Relaxed structures from a DFT study of the aqueous oxidation of the Si-Si bond of SiH2(OH)-SiH2BH3⁻ (a cluster model of boron-doped silicon) by H2O2; 3 further explicit waters, multistep oxidation

They can include metastable forms and fragments. Learned potentials proposed many of the starting structures.

The reactants' complex (1 B, 16 H, 6 O and 2 Si atoms, charge -1, singlet), relaxed in B3LYP-D4 in a continuum of water:
25
pbc="F F F"
B -0.507 1.873 -1.661
Si 0.979 2.56 -0.475
Si 1.302 1.437 1.569
O 1.404 -0.234 1.378
O -0.553 -1.902 2.077
O -1.699 -1.028 2.133
O 1.447 -1.129 -1.158
O -2.223 -0.736 -0.497
O -0.506 -2.959 -0.493
H -1.552 1.852 -1.004
H -0.636 2.624 -2.632
H -0.248 0.734 -2.069
H 2.351 2.576 -1.093
H 0.809 3.98 -0.006
H 2.53 1.87 2.305
H 0.175 1.669 2.52
H 1.493 -0.562 0.44
H 0.203 -1.266 1.907
H -1.921 -0.883 1.168
H 0.918 -0.435 -1.597
H 0.809 -1.869 -1.029
H -1.763 0.047 -0.864
H -1.695 -1.509 -0.783
H -0.576 -3.917 -0.615
H -0.539 -2.794 0.478

The products' complex (1 B, 16 H, 6 O and 2 Si atoms, charge -1, singlet), relaxed in B3LYP-D4 in a continuum of water:
25
pbc="F F F"
B 1.688 1.425 1.885
Si 2.422 0.909 0.11
Si 1.085 -1.257 -1.644
O 0.556 -2.381 -0.571
O 1.278 0.224 -0.964
O -2.851 -0.543 -1.812
O -1.266 1.445 -0.77
O -1.408 0.414 1.84
O -1.891 -1.929 0.41
H 0.846 2.317 1.757
H 2.634 1.828 2.573
H 1.195 0.426 2.427
H 3.523 -0.118 0.14
H 3.022 2.024 -0.7
H 0.111 -1.083 -2.746
H 2.385 -1.762 -2.143
H -0.356 -2.252 -0.18
H -0.352 1.122 -0.919
H -2.422 -0.893 -2.608
H -1.43 1.209 0.17
H -2.285 0.222 -1.535
H -0.472 0.592 2.083
H -1.937 0.754 2.578
H -1.753 -1.159 1.005
H -2.321 -1.535 -0.386

An intermediate (1 B, 16 H, 6 O and 2 Si atoms, charge -1, singlet), relaxed in B3LYP-D4 in a continuum of water:
25
pbc="F F F"
B -2.171 0.46 -1.486
Si -0.365 0.403 -2.419
Si 1.254 -0.581 -1.001
O 0.655 -1.061 0.662
O 1.482 1.091 -0.311
O 2.418 1.181 0.834
O -1.052 0.543 1.694
O 0.641 2.569 2.397
O -0.416 -3.461 0.9
H -2.404 -0.639 -0.968
H -2.128 1.338 -0.609
H -3.068 0.75 -2.287
H -0.33 -0.469 -3.649
H 0.095 1.735 -2.95
H 2.734 -0.756 -1.183
H 0.917 -2.037 -1.417
H 0.252 -1.98 0.732
H 0.012 -0.401 1.125
H 3.162 1.672 0.446
H -1.527 0.815 0.88
H -0.539 1.34 1.984
H 0.892 2.548 3.333
H 1.391 2.142 1.917
H -1.27 -3.407 1.361
H -0.636 -3.794 0.015

An intermediate (1 B, 16 H, 6 O and 2 Si atoms, charge -1, singlet), relaxed in B3LYP-D4 in a continuum of water:
25
pbc="F F F"
B -2.139 0.121 1.08
Si -1.005 -1.554 1.265
Si 1.327 -1.3 0.923
O 2.098 0.118 0.219
O 2.204 -1.754 -1.748
O 1.021 -1.805 -0.87
O 0.832 1.621 -1.399
O -0.723 2.948 0.169
O -0.64 -0.28 -2.24
H -1.618 1.038 1.732
H -3.273 -0.093 1.525
H -2.225 0.443 -0.111
H -1.536 -2.699 0.438
H -1.03 -2.129 2.661
H 1.555 -0.706 2.347
H 2.272 -2.451 1.106
H 2.553 0.658 0.882
H 2.605 -0.904 -1.481
H -1.204 2.21 0.611
H 0.207 0.924 -1.842
H 1.389 1.048 -0.74
H -1.406 3.448 -0.305
H 0.225 2.202 -0.815
H -0.07 -0.943 -1.741
H -1.42 -0.16 -1.666
